Relaxed point defects in PbCdTl2Rb4Hg8S16 (P1)

Each is one defect in a periodic cell, named by the atoms that it adds and removes. Nearby atoms may have rearranged, and its site needn't be the most stable one. Unless it was free, the lattice is the bulk crystal's, which may come from another functional.

One interstitial Ag atom (AgCd2Hg16Pb2Rb8S32Tl4), relaxed in r2SCAN+rVV10 with the lattice free:
65
Lattice="6.7776 -3.5279 -8.5544 -7.1927 -10.3851 0.0982 -8.5593 -7.986 -16.7847" pbc="T T T"
Hg -6.548 -17.237 -24.394
Pb -8.363 -20.419 -24.192
S -2.966 -12.221 -23.701
Rb -5.664 -13.822 -22.963
Hg -10.616 -19.076 -21.498
S -7.12 -16.683 -21.528
S -5.252 -12.286 -20.097
Hg -5.636 -16.01 -19.844
S -9.853 -19.214 -19.269
Tl -3.099 -11.568 -19.027
S -9.123 -15.065 -18.501
S -4.236 -15.074 -18.227
Ag -4.692 -8.829 -18.12
Hg -8.012 -17.03 -17.844
S 0.317 -8.68 -17.311
Rb -6.671 -12.948 -17.039
S -6.69 -8.892 -16.874
S -3.519 -11.384 -16.533
Pb -3.821 -16.632 -16.129
Hg -2.273 -13.287 -15.859
S -12.149 -15.777 -15.675
S -10.066 -12.352 -15.65
S 1.196 -8.166 -15.482
S -7.716 -15.69 -15.23
Hg -5.323 -8.78 -14.946
Tl -10.002 -14.727 -14.73
Rb -1.449 -9.752 -14.573
Hg -8.194 -10.484 -14.536
S -6.668 -12.077 -13.707
Hg -6.558 -15.165 -13.253
S -2.721 -12.606 -13.059
S -4.137 -8.616 -12.961
Cd -4.686 -11.081 -12.447
S -10.249 -14.612 -12.193
Rb -6.018 -5.912 -12.199
Hg -1.97 -6.275 -11.965
S -0.727 -8.229 -11.731
S -7.746 -8.918 -11.473
Hg -1.255 -12.04 -11.335
S -5.442 -15.059 -11.193
Tl 1.312 -7.137 -10.674
Rb -7.881 -12.603 -10.542
S -4.791 -11.185 -9.896
S 0.067 -11.113 -9.649
Hg -6.614 -8.698 -9.42
Hg -3.597 -13.103 -9.277
Rb -2.347 -8.714 -8.811
S -2.243 -4.87 -8.828
S 4.787 -4.724 -8.791
S 0.813 -7.303 -8.189
S -5.802 -8.379 -7.271
S -8.048 -11.889 -7.157
S -2.603 -11.402 -6.947
Hg -0.868 -4.846 -6.918
Tl -5.43 -10.982 -6.644
Hg -3.953 -6.355 -6.37
S -2.405 -7.911 -5.518
S 0.213 -4.568 -4.869
Cd -0.423 -6.953 -4.259
S -5.809 -10.512 -3.918
Rb -1.669 -1.892 -3.93
Hg 2.286 -2.226 -3.638
S -3.414 -4.796 -3.091
Rb -3.75 -8.118 -2.471
Hg -2.271 -4.757 -1.05
